Relaxed structures from a DFT study of the N vacancy at the inversion domain boundary of the type IDB* on (10-10) in AlN (P63mc)

They can include metastable forms and reference structures, such as a clean host or a free molecule. Learned potentials proposed many of the starting structures, and made any amorphous part.

A guest at one site (Al168N167, charge +1), relaxed in r2SCAN:
335
Lattice="9.3213 0 0 0 9.9579 0 0 0 37.7299" pbc="T T T"
N -0.001 3.046 0.87
N 3.107 3.046 0.87
N 6.214 3.046 0.872
Al -0.001 4.946 0.857
Al 3.107 4.946 0.857
Al 6.214 4.946 0.858
N -0.001 8.025 0.871
N 3.107 8.025 0.871
N 6.214 8.026 0.873
Al 0 9.924 0.859
Al 3.107 9.924 0.859
Al 6.214 9.925 0.862
N 1.553 0.557 1.77
N 4.658 0.556 1.773
N 7.77 0.556 1.773
Al 1.553 2.457 1.751
Al 4.66 2.456 1.753
Al 7.768 2.456 1.753
N 1.553 5.535 1.766
N 4.66 5.535 1.767
N 7.768 5.535 1.767
Al 1.553 7.433 1.75
Al 4.66 7.434 1.755
Al 7.768 7.434 1.755
Al 1.553 4.948 3.547
Al 4.663 4.946 3.548
Al 7.765 4.946 3.548
Al 1.553 9.919 3.546
N 1.553 3.046 3.561
N 4.659 3.043 3.563
N 7.769 3.043 3.563
N 1.553 8.024 3.56
N 4.659 8.025 3.565
N 7.769 8.025 3.565
Al 4.664 9.923 3.553
Al 7.764 9.923 3.553
Al 0.001 2.454 4.434
Al 3.105 2.454 4.434
Al 6.214 2.453 4.443
Al 0.002 7.431 4.437
Al 3.105 7.431 4.437
Al 6.214 7.428 4.444
N 0.011 0.556 4.47
N 3.095 0.556 4.47
N 6.214 0.555 4.462
N 0 5.535 4.456
N 3.107 5.535 4.456
N 6.214 5.532 4.456
N 3.113 3.043 6.244
N 6.214 3.048 6.247
N 9.315 3.043 6.244
Al 6.214 4.941 6.249
Al 3.121 4.952 6.241
Al 9.306 4.952 6.241
N 6.214 8.031 6.249
Al 3.124 9.913 6.242
Al 6.214 9.915 6.248
Al 9.303 9.913 6.242
N 0.012 8.035 6.256
N 3.094 8.035 6.255
N 4.65 0.545 7.122
N 7.778 0.545 7.122
Al 4.668 2.467 7.12
Al 7.759 2.467 7.12
Al 1.553 2.64 7.129
N 1.553 5.484 7.124
N 4.661 5.523 7.118
N 7.767 5.523 7.118
Al 1.553 7.418 7.118
Al 4.665 7.443 7.121
Al 7.763 7.443 7.121
Al 1.553 0.638 9.016
Al 4.665 0.639 9.007
Al 7.763 0.639 9.007
N 1.553 2.531 8.966
N 4.662 2.556 8.992
N 7.766 2.556 8.992
Al 1.553 5.619 9.013
Al 4.661 5.616 9.004
Al 7.767 5.616 9.004
N 1.553 7.535 8.987
N 4.66 7.537 8.993
N 7.768 7.537 8.993
N 0.005 0.049 9.849
N 3.101 0.049 9.849
N 6.214 0.049 9.864
Al 3.121 3.138 9.869
Al 6.214 3.143 9.868
Al 9.307 3.138 9.869
N 0.003 5.022 9.862
N 3.104 5.022 9.862
N 6.214 5.03 9.864
Al 3.109 8.111 9.863
Al 6.214 8.116 9.867
Al 9.319 8.111 9.863
N 0.003 2.542 11.649
N 3.103 2.542 11.649
Al 0.001 0.646 11.674
Al 3.105 0.646 11.674
Al 6.214 0.649 11.672
N 6.214 2.545 11.654
Al 0 5.626 11.673
Al 3.107 5.626 11.673
Al 6.214 5.627 11.672
N 0 7.524 11.651
N 3.106 7.524 11.651
N 6.214 7.524 11.655
N 1.553 0.053 12.548
N 4.658 0.054 12.546
N 7.769 0.054 12.546
N 4.659 5.033 12.55
N 7.768 5.033 12.55
Al 1.553 3.134 12.562
Al 4.661 3.133 12.561
Al 7.767 3.133 12.561
N 1.553 5.033 12.551
Al 1.553 8.109 12.561
Al 4.661 8.11 12.561
Al 7.767 8.11 12.561
N 1.553 2.543 14.343
N 4.659 2.543 14.343
N 7.768 2.543 14.343
N 1.553 7.522 14.344
N 4.66 7.522 14.344
N 7.768 7.522 14.344
Al 1.553 0.643 14.358
Al 4.66 0.643 14.356
Al 7.768 0.643 14.356
Al 1.553 5.623 14.359
Al 4.66 5.623 14.358
Al 7.768 5.623 14.358
N 0 0.053 15.24
N 3.107 0.053 15.24
N 6.214 0.053 15.239
N 0 5.032 15.242
N 3.107 5.032 15.242
N 6.214 5.032 15.241
Al 0 3.133 15.252
Al 3.107 3.133 15.252
Al 6.214 3.132 15.251
Al 0 8.111 15.252
Al 3.107 8.111 15.252
Al 6.214 8.111 15.251
Al 0 0.643 17.046
Al 3.107 0.643 17.046
Al 6.214 0.643 17.045
N 0 2.543 17.036
N 3.107 2.543 17.036
N 6.214 2.543 17.035
Al 0 5.622 17.046
Al 3.107 5.622 17.046
Al 6.214 5.622 17.046
N 0 7.522 17.036
N 3.107 7.522 17.036
N 6.214 7.522 17.035
N 1.553 0.054 17.933
N 4.66 0.053 17.932
N 7.767 0.054 17.932
Al 1.553 3.133 17.941
Al 4.66 3.133 17.941
Al 7.767 3.133 17.941
N 1.553 5.032 17.933
N 4.66 5.032 17.933
N 7.767 5.032 17.933
Al 1.553 8.112 17.942
Al 4.66 8.112 17.941
Al 7.767 8.112 17.941
Al 1.553 0.644 19.735
Al 4.66 0.644 19.734
Al 7.767 0.644 19.734
N 1.553 2.544 19.728
N 4.66 2.544 19.727
N 7.767 2.544 19.727
Al 1.553 5.623 19.735
Al 4.66 5.623 19.735
Al 7.767 5.623 19.735
N 1.553 7.523 19.728
N 4.66 7.523 19.728
N 7.767 7.523 19.728
N 0 0.055 20.625
N 3.107 0.055 20.625
N 6.214 0.055 20.625
Al 0 3.134 20.63
Al 3.107 3.134 20.63
Al 6.214 3.134 20.63
N 0 5.034 20.625
N 3.107 5.034 20.625
N 6.214 5.034 20.625
Al 0 8.113 20.63
Al 3.107 8.113 20.63
Al 6.214 8.113 20.63
Al 0 0.644 22.425
Al 3.107 0.644 22.425
Al 6.214 0.644 22.425
N 0 2.546 22.42
N 3.107 2.546 22.42
N 6.214 2.546 22.42
Al 0 5.623 22.425
Al 3.107 5.623 22.425
Al 6.214 5.623 22.425
N 0 7.525 22.42
N 3.107 7.525 22.42
N 6.214 7.525 22.42
N 1.553 0.057 23.317
N 4.66 0.057 23.317
N 7.767 0.057 23.317
Al 1.553 3.139 23.314
Al 4.66 3.139 23.314
Al 7.767 3.139 23.314
N 1.553 5.036 23.317
N 4.66 5.036 23.317
N 7.767 5.036 23.317
Al 1.553 8.118 23.314
Al 4.66 8.118 23.314
Al 7.767 8.118 23.314
Al 1.553 0.652 25.119
Al 4.66 0.652 25.119
Al 7.767 0.652 25.119
N 1.553 2.542 25.109
N 4.66 2.542 25.109
N 7.767 2.542 25.109
Al 1.553 5.631 25.119
Al 4.66 5.631 25.119
Al 7.767 5.631 25.119
N 1.553 7.521 25.109
N 4.66 7.521 25.109
N 7.767 7.521 25.109
N 0 0.07 25.983
N 3.107 0.07 25.983
N 6.214 0.07 25.983
Al 0 3.128 25.978
Al 3.107 3.128 25.978
Al 6.214 3.128 25.978
N 0 5.048 25.983
N 3.107 5.048 25.983
N 6.214 5.048 25.983
Al 0 8.107 25.978
Al 3.107 8.107 25.978
Al 6.214 8.107 25.978
N 0 3.033 27.859
N 3.107 3.033 27.859
N 6.214 3.033 27.859
Al 0 4.953 27.862
Al 3.107 4.953 27.862
Al 6.214 4.953 27.862
N 0 8.012 27.859
N 3.107 8.012 27.859
N 6.214 8.012 27.859
Al 0 9.932 27.862
Al 3.107 9.932 27.862
Al 6.214 9.932 27.862
N 1.553 0.56 28.733
N 4.66 0.56 28.733
N 7.767 0.56 28.733
Al 1.553 2.45 28.721
Al 4.66 2.45 28.721
Al 7.767 2.45 28.721
N 1.553 5.539 28.733
N 4.66 5.539 28.733
N 7.767 5.539 28.733
Al 1.553 7.429 28.721
Al 4.66 7.429 28.721
Al 7.767 7.429 28.721
N 1.553 3.044 30.525
N 4.66 3.044 30.525
N 7.767 3.044 30.525
Al 1.553 4.941 30.526
Al 4.66 4.941 30.526
Al 7.767 4.941 30.526
N 1.553 8.023 30.525
N 4.66 8.023 30.525
N 7.767 8.023 30.525
Al 1.553 9.92 30.526
Al 4.66 9.92 30.526
Al 7.767 9.92 30.526
N 0 0.556 31.422
N 3.107 0.556 31.422
N 6.214 0.556 31.422
Al 0 2.457 31.415
Al 3.107 2.457 31.415
Al 6.214 2.457 31.415
N 0 5.535 31.422
N 3.107 5.535 31.422
N 6.214 5.535 31.422
Al 0 7.436 31.415
Al 3.107 7.436 31.415
Al 6.214 7.436 31.415
N 0 3.046 33.217
N 3.107 3.046 33.217
N 6.214 3.046 33.217
Al 0 4.946 33.21
Al 3.107 4.946 33.21
Al 6.214 4.946 33.21
N 0 8.025 33.217
N 3.107 8.025 33.217
N 6.214 8.025 33.217
Al 0 9.924 33.211
Al 3.107 9.924 33.211
Al 6.214 9.924 33.211
N 1.553 0.557 34.115
N 4.661 0.557 34.115
N 7.767 0.557 34.115
Al 1.553 2.457 34.105
Al 4.66 2.457 34.105
Al 7.767 2.457 34.105
N 1.553 5.536 34.114
N 4.66 5.536 34.114
N 7.767 5.536 34.114
Al 1.553 7.436 34.105
Al 4.661 7.436 34.105
Al 7.767 7.436 34.105
N 1.553 3.046 35.909
N 4.661 3.046 35.909
N 7.767 3.046 35.909
Al 1.553 4.946 35.898
Al 4.661 4.946 35.898
Al 7.767 4.946 35.898
N 1.553 8.026 35.909
N 4.661 8.026 35.909
N 7.767 8.026 35.909
Al 1.553 9.925 35.899
Al 4.661 9.925 35.9
Al 7.767 9.925 35.9
N 0 0.557 36.807
N 3.107 0.557 36.807
N 6.214 0.557 36.809
Al 0 2.457 36.794
Al 3.107 2.457 36.794
Al 6.214 2.457 36.795
N 0 5.536 36.805
N 3.107 5.536 36.805
N 6.214 5.536 36.806
Al -0.001 7.436 36.794
Al 3.107 7.436 36.794
Al 6.214 7.436 36.795

A guest at one site (Al168N167, charge +1), relaxed in r2SCAN:
335
Lattice="9.3213 0 0 0 9.9579 0 0 0 37.7299" pbc="T T T"
N 0 3.037 0.873
N 3.107 3.039 0.871
N 6.214 3.039 0.871
Al 0 4.938 0.858
Al 3.108 4.94 0.858
Al 6.213 4.94 0.858
N 0 8.015 0.87
N 3.106 8.016 0.871
N 6.215 8.016 0.871
Al 0 9.914 0.857
Al 3.108 9.915 0.857
Al 6.213 9.915 0.857
Al 1.556 2.444 1.743
Al 7.765 2.444 1.743
N 1.552 0.547 1.769
N 4.66 0.548 1.765
N 7.768 0.547 1.769
Al 4.66 2.446 1.753
N 1.552 5.524 1.77
N 4.66 5.527 1.767
N 7.769 5.524 1.77
Al 1.553 7.425 1.752
Al 4.66 7.426 1.754
Al 7.768 7.425 1.752
Al 1.562 9.908 3.548
Al 4.66 9.914 3.548
Al 7.758 9.908 3.548
N 1.554 3.038 3.567
N 4.66 3.038 3.559
N 7.767 3.038 3.567
Al 1.562 4.942 3.551
Al 4.66 4.941 3.55
Al 7.758 4.942 3.551
N 1.549 8.01 3.562
N 4.66 8.015 3.561
N 7.771 8.01 3.562
Al 0 2.416 4.366
Al 3.114 2.438 4.44
Al 6.207 2.438 4.44
Al 0 7.423 4.444
Al 3.108 7.426 4.445
Al 6.212 7.426 4.445
N 0 0.55 4.458
N 3.106 0.545 4.453
N 6.214 0.545 4.453
N 0 5.503 4.466
N 3.107 5.528 4.457
N 6.214 5.528 4.457
N 3.101 3.051 6.235
N 6.219 3.051 6.235
Al 3.116 4.942 6.249
Al 6.204 4.942 6.249
N 0 8.016 6.247
N 3.101 8.025 6.248
N 6.219 8.025 6.248
Al 3.108 9.917 6.248
Al 6.212 9.917 6.248
Al 0 4.994 6.261
Al 0 9.91 6.253
N 4.66 0.546 7.113
N 1.542 0.57 7.104
N 7.778 0.57 7.104
Al 1.576 2.474 7.13
Al 4.66 2.461 7.118
Al 7.744 2.474 7.13
N 1.551 5.491 7.126
N 4.66 5.522 7.12
N 7.77 5.491 7.126
Al 1.556 7.438 7.12
Al 4.66 7.446 7.119
Al 7.765 7.438 7.12
Al 1.549 0.645 9.006
Al 4.66 0.641 9.003
Al 7.772 0.644 9.006
N 1.547 2.572 8.986
N 4.66 2.564 8.986
N 7.774 2.572 8.986
Al 1.554 5.619 9.021
Al 4.66 5.626 9.008
Al 7.767 5.619 9.021
N 1.553 7.536 8.986
N 4.66 7.545 8.991
N 7.767 7.536 8.986
N 0 0.056 9.86
N 3.102 0.059 9.857
N 6.218 0.059 9.857
Al 0 3.153 9.876
Al 3.112 3.151 9.868
Al 6.208 3.151 9.868
N 0 5.037 9.872
N 3.109 5.036 9.867
N 6.212 5.036 9.867
Al 0 8.121 9.865
Al 3.107 8.125 9.865
Al 6.213 8.125 9.865
Al 0 0.653 11.674
Al 3.106 0.655 11.671
Al 6.215 0.655 11.671
N 0 2.551 11.655
N 3.105 2.552 11.651
N 6.215 2.552 11.651
Al 0 5.637 11.681
Al 3.107 5.636 11.676
Al 6.213 5.636 11.676
N 0 7.533 11.654
N 3.106 7.533 11.653
N 6.214 7.533 11.653
N 4.66 0.063 12.548
N 1.553 0.062 12.55
N 7.767 0.062 12.55
Al 1.554 3.14 12.563
Al 4.66 3.14 12.561
Al 7.767 3.14 12.563
N 1.554 5.041 12.553
N 4.66 5.04 12.553
N 7.767 5.041 12.553
Al 1.554 8.12 12.562
Al 4.66 8.119 12.561
Al 7.767 8.12 12.562
N 1.553 2.55 14.346
N 4.66 2.55 14.344
N 7.767 2.55 14.346
N 1.553 7.529 14.346
N 4.66 7.529 14.345
N 7.767 7.529 14.346
Al 1.553 0.65 14.358
Al 4.66 0.65 14.356
Al 7.767 0.65 14.358
Al 1.553 5.63 14.36
Al 4.66 5.63 14.359
Al 7.767 5.63 14.36
N 0 0.06 15.242
N 3.107 0.06 15.242
N 6.213 0.06 15.242
N 0 5.039 15.243
N 3.107 5.039 15.244
N 6.213 5.039 15.244
Al 0 3.139 15.253
Al 3.107 3.139 15.253
Al 6.213 3.139 15.253
Al 0 8.118 15.253
Al 3.107 8.118 15.252
Al 6.214 8.118 15.252
Al 0 0.649 17.046
Al 3.107 0.649 17.046
Al 6.214 0.649 17.046
N 0 2.548 17.037
N 3.107 2.548 17.037
N 6.214 2.548 17.037
Al 0 5.628 17.047
Al 3.107 5.628 17.047
Al 6.214 5.628 17.047
N 0 7.528 17.037
N 3.107 7.528 17.037
N 6.214 7.528 17.037
N 1.553 0.059 17.934
N 4.66 0.059 17.934
N 7.767 0.059 17.934
Al 1.553 3.138 17.942
Al 4.66 3.138 17.942
Al 7.767 3.138 17.942
N 1.553 5.038 17.935
N 4.66 5.038 17.935
N 7.767 5.038 17.935
Al 1.553 8.117 17.941
Al 4.66 8.117 17.942
Al 7.767 8.117 17.941
Al 1.553 0.648 19.735
Al 4.66 0.648 19.735
Al 7.767 0.648 19.735
N 1.553 2.548 19.729
N 4.66 2.548 19.729
N 7.767 2.548 19.729
Al 1.553 5.627 19.735
Al 4.66 5.627 19.735
Al 7.767 5.627 19.735
N 1.553 7.527 19.729
N 4.66 7.527 19.729
N 7.767 7.527 19.729
N 0 0.059 20.626
N 3.107 0.059 20.626
N 6.214 0.059 20.626
Al 0 3.138 20.63
Al 3.107 3.138 20.63
Al 6.214 3.138 20.63
N 0 5.038 20.626
N 3.107 5.038 20.626
N 6.214 5.038 20.626
Al 0 8.117 20.63
Al 3.107 8.117 20.63
Al 6.214 8.117 20.63
Al 0 0.648 22.425
Al 3.107 0.648 22.425
Al 6.214 0.648 22.425
N 0 2.549 22.421
N 3.107 2.549 22.421
N 6.214 2.549 22.421
Al 0 5.627 22.425
Al 3.107 5.627 22.425
Al 6.214 5.627 22.425
N 0 7.528 22.421
N 3.107 7.528 22.421
N 6.214 7.528 22.421
N 1.553 0.06 23.318
N 4.66 0.06 23.318
N 7.767 0.06 23.318
Al 1.553 3.142 23.314
Al 4.66 3.142 23.314
Al 7.767 3.142 23.314
N 1.553 5.039 23.318
N 4.66 5.039 23.318
N 7.767 5.039 23.318
Al 1.553 8.121 23.314
Al 4.66 8.121 23.314
Al 7.767 8.121 23.314
Al 1.553 0.654 25.119
Al 4.66 0.654 25.119
Al 7.767 0.654 25.119
N 1.553 2.544 25.11
N 4.66 2.544 25.11
N 7.767 2.544 25.11
Al 1.553 5.633 25.119
Al 4.66 5.633 25.119
Al 7.767 5.633 25.119
N 1.553 7.523 25.11
N 4.66 7.523 25.11
N 7.767 7.523 25.11
N 0 0.071 25.984
N 3.107 0.071 25.984
N 6.214 0.071 25.984
Al 0 3.13 25.977
Al 3.107 3.13 25.977
Al 6.214 3.13 25.977
N 0 5.05 25.984
N 3.107 5.05 25.984
N 6.214 5.05 25.984
Al 0 8.109 25.977
Al 3.107 8.109 25.977
Al 6.214 8.109 25.977
N 0 3.033 27.86
N 3.107 3.033 27.86
N 6.214 3.033 27.86
Al 0 4.953 27.862
Al 3.107 4.954 27.862
Al 6.214 4.953 27.862
N 0 8.012 27.86
N 3.107 8.012 27.86
N 6.214 8.012 27.86
Al 0 9.932 27.862
Al 3.107 9.932 27.862
Al 6.214 9.932 27.862
N 1.553 0.56 28.734
N 4.66 0.56 28.734
N 7.767 0.56 28.734
Al 1.553 2.45 28.72
Al 4.66 2.45 28.72
Al 7.767 2.45 28.72
N 1.553 5.539 28.734
N 4.66 5.539 28.734
N 7.767 5.539 28.734
Al 1.553 7.429 28.72
Al 4.66 7.429 28.72
Al 7.767 7.429 28.72
N 1.553 3.043 30.526
N 4.66 3.043 30.526
N 7.767 3.043 30.526
Al 1.553 4.94 30.525
Al 4.66 4.94 30.525
Al 7.767 4.94 30.525
N 1.553 8.022 30.526
N 4.66 8.022 30.526
N 7.767 8.022 30.526
Al 1.553 9.919 30.525
Al 4.66 9.919 30.525
Al 7.767 9.919 30.525
N 0 0.553 31.423
N 3.107 0.553 31.423
N 6.214 0.553 31.423
Al 0 2.454 31.414
Al 3.107 2.454 31.414
Al 6.214 2.454 31.414
N 0 5.532 31.423
N 3.107 5.532 31.423
N 6.214 5.532 31.423
Al 0 7.433 31.414
Al 3.107 7.433 31.414
Al 6.214 7.433 31.414
N 0 3.042 33.218
N 3.107 3.042 33.218
N 6.214 3.042 33.218
Al 0 4.942 33.209
Al 3.107 4.942 33.209
Al 6.214 4.942 33.209
N 0 8.021 33.217
N 3.107 8.021 33.218
N 6.214 8.021 33.218
Al 0 9.92 33.209
Al 3.107 9.921 33.209
Al 6.214 9.921 33.209
N 1.553 0.552 34.115
N 4.66 0.552 34.115
N 7.768 0.552 34.115
Al 1.553 2.452 34.104
Al 4.66 2.452 34.104
Al 7.767 2.452 34.104
N 1.553 5.531 34.115
N 4.66 5.531 34.115
N 7.768 5.531 34.115
Al 1.553 7.431 34.104
Al 4.66 7.431 34.104
Al 7.767 7.431 34.104
N 1.553 3.04 35.91
N 4.66 3.041 35.91
N 7.767 3.04 35.91
Al 1.553 4.94 35.898
Al 4.66 4.941 35.898
Al 7.767 4.94 35.898
N 1.553 8.019 35.909
N 4.66 8.019 35.909
N 7.767 8.019 35.909
Al 1.553 9.919 35.897
Al 4.66 9.919 35.898
Al 7.767 9.919 35.897
N 0 0.55 36.807
N 3.106 0.55 36.806
N 6.214 0.55 36.806
Al 0 2.449 36.791
Al 3.107 2.45 36.792
Al 6.214 2.45 36.792
N 0 5.528 36.807
N 3.106 5.529 36.806
N 6.214 5.529 36.806
Al 0 7.428 36.792
Al 3.107 7.429 36.793
Al 6.214 7.429 36.793

A guest at one site (Al168N167, charge +1), relaxed in r2SCAN:
335
Lattice="9.3213 0 0 0 9.9579 0 0 0 37.7299" pbc="T T T"
N 0 3.039 0.868
N 3.106 3.037 0.871
N 6.215 3.037 0.871
Al 0 4.94 0.856
Al 3.109 4.939 0.858
Al 6.212 4.939 0.858
N 0 8.017 0.869
N 3.105 8.019 0.873
N 6.216 8.019 0.873
Al 0 9.912 0.851
Al 3.112 9.915 0.855
Al 6.209 9.915 0.855
Al 1.552 2.452 1.746
Al 7.769 2.452 1.746
Al 1.552 7.424 1.749
Al 7.769 7.424 1.749
N 4.66 0.548 1.769
N 1.545 0.551 1.771
N 7.776 0.551 1.771
Al 4.66 2.45 1.756
N 1.553 5.526 1.768
N 4.66 5.526 1.766
N 7.768 5.526 1.768
Al 4.66 7.424 1.756
Al 1.591 9.907 3.533
Al 7.73 9.907 3.533
N 1.552 3.023 3.558
N 4.66 3.035 3.559
N 7.768 3.023 3.558
Al 1.558 4.943 3.553
Al 4.66 4.939 3.553
Al 7.763 4.943 3.553
N 1.545 8.027 3.563
N 4.66 8.018 3.56
N 7.776 8.027 3.563
Al 4.66 9.914 3.551
Al 0 2.521 4.447
Al 0 7.416 4.448
N 6.221 0.55 4.458
N 3.099 0.55 4.458
Al 3.114 2.45 4.454
Al 6.207 2.45 4.454
N 0 5.518 4.454
N 3.105 5.526 4.452
N 6.216 5.526 4.452
Al 3.112 7.421 4.454
Al 6.209 7.421 4.454
N 0 3.032 6.239
N 3.107 3.047 6.241
N 6.214 3.047 6.241
N 0 8.03 6.236
N 3.107 8.024 6.242
N 6.214 8.024 6.242
Al 0 4.939 6.262
Al 3.109 4.937 6.259
Al 6.211 4.937 6.259
Al 0 9.891 6.335
Al 3.113 9.909 6.262
Al 6.208 9.909 6.262
N 1.554 0.548 7.106
N 4.66 0.544 7.114
N 7.767 0.548 7.106
Al 1.562 2.47 7.122
Al 4.66 2.466 7.122
Al 7.759 2.47 7.122
N 1.551 5.515 7.116
N 4.66 5.52 7.116
N 7.77 5.516 7.116
Al 1.562 7.431 7.121
Al 4.66 7.438 7.122
Al 7.759 7.431 7.121
Al 1.555 0.647 9.015
Al 4.66 0.643 9.007
Al 7.766 0.647 9.015
N 1.553 2.562 8.987
N 4.66 2.562 8.99
N 7.768 2.562 8.987
Al 1.553 5.619 9.01
Al 4.66 5.62 9.008
Al 7.768 5.619 9.01
N 1.553 7.541 8.986
N 4.66 7.541 8.99
N 7.768 7.541 8.986
N 0 0.055 9.859
N 3.106 0.055 9.861
N 6.215 0.055 9.861
Al 0 3.145 9.868
Al 3.108 3.146 9.867
Al 6.212 3.146 9.867
N 0 5.033 9.865
N 3.106 5.034 9.864
N 6.214 5.034 9.864
Al 0 8.121 9.866
Al 3.107 8.122 9.865
Al 6.214 8.122 9.865
Al 0 0.653 11.673
Al 3.107 0.653 11.673
Al 6.214 0.653 11.673
N 0 2.549 11.653
N 3.106 2.55 11.654
N 6.214 2.55 11.654
Al 0 5.632 11.674
Al 3.107 5.633 11.673
Al 6.214 5.633 11.673
N 0 7.53 11.654
N 3.106 7.53 11.654
N 6.214 7.53 11.654
N 1.553 0.06 12.55
N 4.66 0.06 12.55
N 7.767 0.06 12.55
Al 1.553 3.138 12.561
Al 4.66 3.138 12.561
Al 7.767 3.138 12.561
N 1.553 5.039 12.552
N 4.66 5.039 12.552
N 7.767 5.039 12.552
Al 1.553 8.117 12.561
Al 4.66 8.116 12.56
Al 7.767 8.117 12.561
N 1.553 2.548 14.346
N 4.66 2.548 14.346
N 7.768 2.548 14.346
N 1.553 7.527 14.346
N 4.66 7.527 14.345
N 7.767 7.527 14.346
Al 1.553 0.649 14.357
Al 4.66 0.649 14.356
Al 7.767 0.649 14.357
Al 1.553 5.628 14.357
Al 4.66 5.628 14.357
Al 7.767 5.628 14.357
N 0 0.058 15.242
N 3.107 0.058 15.242
N 6.214 0.058 15.242
N 0 5.037 15.243
N 3.107 5.037 15.243
N 6.214 5.037 15.243
Al 0 3.138 15.251
Al 3.107 3.138 15.251
Al 6.214 3.138 15.251
Al 0 8.116 15.251
Al 3.107 8.116 15.251
Al 6.214 8.116 15.251
Al 0 0.648 17.045
Al 3.107 0.648 17.044
Al 6.214 0.648 17.044
N 0 2.548 17.037
N 3.107 2.548 17.037
N 6.214 2.548 17.037
Al 0 5.627 17.045
Al 3.107 5.627 17.045
Al 6.214 5.627 17.045
N 0 7.527 17.037
N 3.107 7.527 17.037
N 6.214 7.527 17.037
N 1.553 0.058 17.934
N 4.66 0.058 17.934
N 7.767 0.058 17.934
Al 1.553 3.137 17.94
Al 4.66 3.137 17.94
Al 7.767 3.137 17.94
N 1.553 5.037 17.935
N 4.66 5.037 17.935
N 7.767 5.037 17.935
Al 1.553 8.116 17.94
Al 4.66 8.116 17.94
Al 7.767 8.116 17.94
Al 1.553 0.648 19.733
Al 4.66 0.648 19.733
Al 7.767 0.648 19.733
N 1.553 2.548 19.729
N 4.66 2.548 19.729
N 7.767 2.548 19.729
Al 1.553 5.627 19.734
Al 4.66 5.627 19.734
Al 7.767 5.627 19.734
N 1.553 7.527 19.729
N 4.66 7.527 19.729
N 7.767 7.527 19.729
N 0 0.059 20.626
N 3.107 0.059 20.626
N 6.214 0.059 20.626
Al 0 3.138 20.628
Al 3.107 3.138 20.628
Al 6.214 3.138 20.628
N 0 5.038 20.626
N 3.107 5.038 20.626
N 6.214 5.038 20.626
Al 0 8.117 20.628
Al 3.107 8.117 20.628
Al 6.214 8.117 20.628
Al 0 0.649 22.423
Al 3.107 0.649 22.423
Al 6.214 0.649 22.423
N 0 2.55 22.421
N 3.107 2.55 22.421
N 6.214 2.55 22.421
Al 0 5.628 22.423
Al 3.107 5.628 22.423
Al 6.214 5.628 22.423
N 0 7.529 22.421
N 3.107 7.529 22.421
N 6.214 7.529 22.421
N 1.553 0.061 23.318
N 4.66 0.061 23.318
N 7.767 0.061 23.318
Al 1.553 3.143 23.312
Al 4.66 3.143 23.312
Al 7.767 3.143 23.312
N 1.553 5.04 23.318
N 4.66 5.04 23.318
N 7.767 5.04 23.318
Al 1.553 8.122 23.312
Al 4.66 8.122 23.312
Al 7.767 8.122 23.312
Al 1.553 0.655 25.117
Al 4.66 0.655 25.117
Al 7.767 0.655 25.117
N 1.553 2.545 25.11
N 4.66 2.545 25.11
N 7.767 2.545 25.11
Al 1.553 5.634 25.117
Al 4.66 5.634 25.117
Al 7.767 5.634 25.117
N 1.553 7.524 25.11
N 4.66 7.524 25.11
N 7.767 7.524 25.11
N 0 0.073 25.984
N 3.107 0.073 25.984
N 6.214 0.073 25.984
Al 0 3.132 25.976
Al 3.107 3.132 25.976
Al 6.214 3.132 25.976
N 0 5.052 25.984
N 3.107 5.052 25.984
N 6.214 5.052 25.984
Al 0 8.111 25.976
Al 3.107 8.111 25.976
Al 6.214 8.111 25.976
N 0 3.035 27.86
N 3.107 3.035 27.86
N 6.214 3.035 27.86
Al 0 4.956 27.86
Al 3.107 4.956 27.86
Al 6.214 4.956 27.86
N 0 8.014 27.86
N 3.107 8.014 27.86
N 6.214 8.014 27.86
Al 0 9.935 27.861
Al 3.107 9.935 27.86
Al 6.214 9.935 27.86
N 1.553 0.562 28.734
N 4.66 0.562 28.734
N 7.767 0.562 28.734
Al 1.553 2.452 28.718
Al 4.66 2.452 28.718
Al 7.767 2.452 28.718
N 1.553 5.541 28.734
N 4.66 5.541 28.734
N 7.767 5.541 28.734
Al 1.553 7.431 28.719
Al 4.66 7.431 28.719
Al 7.767 7.431 28.719
N 1.553 3.044 30.526
N 4.66 3.044 30.526
N 7.767 3.044 30.526
Al 1.553 4.942 30.524
Al 4.66 4.942 30.524
Al 7.767 4.942 30.524
N 1.553 8.023 30.526
N 4.66 8.023 30.526
N 7.767 8.023 30.526
Al 1.553 9.921 30.524
Al 4.66 9.921 30.524
Al 7.767 9.921 30.524
N 0 0.555 31.423
N 3.107 0.555 31.423
N 6.214 0.555 31.423
Al 0 2.456 31.412
Al 3.107 2.456 31.412
Al 6.214 2.456 31.412
N 0 5.534 31.423
N 3.107 5.534 31.423
N 6.214 5.534 31.423
Al 0 7.435 31.413
Al 3.107 7.435 31.413
Al 6.214 7.435 31.413
N 0 3.043 33.217
N 3.107 3.044 33.218
N 6.214 3.044 33.218
Al 0 4.943 33.208
Al 3.107 4.943 33.208
Al 6.214 4.943 33.208
N 0 8.023 33.218
N 3.107 8.023 33.218
N 6.214 8.023 33.218
Al 0 9.922 33.208
Al 3.107 9.922 33.208
Al 6.214 9.922 33.208
N 1.553 0.554 34.115
N 4.66 0.554 34.116
N 7.768 0.554 34.115
Al 1.553 2.454 34.102
Al 4.66 2.454 34.103
Al 7.767 2.454 34.102
N 1.553 5.532 34.114
N 4.66 5.533 34.115
N 7.768 5.532 34.114
Al 1.554 7.432 34.102
Al 4.66 7.432 34.103
Al 7.767 7.432 34.102
N 1.554 3.041 35.908
N 4.66 3.041 35.909
N 7.767 3.041 35.908
Al 1.554 4.941 35.896
Al 4.66 4.942 35.897
Al 7.767 4.941 35.896
N 1.554 8.02 35.909
N 4.66 8.021 35.911
N 7.767 8.02 35.909
Al 1.553 9.92 35.895
Al 4.66 9.92 35.897
Al 7.767 9.92 35.895
N 0 0.551 36.807
N 3.105 0.551 36.808
N 6.215 0.552 36.808
Al 0 2.452 36.789
Al 3.107 2.452 36.792
Al 6.214 2.452 36.792
N 0 5.529 36.806
N 3.106 5.53 36.806
N 6.214 5.53 36.806
Al 0 7.428 36.789
Al 3.107 7.429 36.793
Al 6.214 7.429 36.793
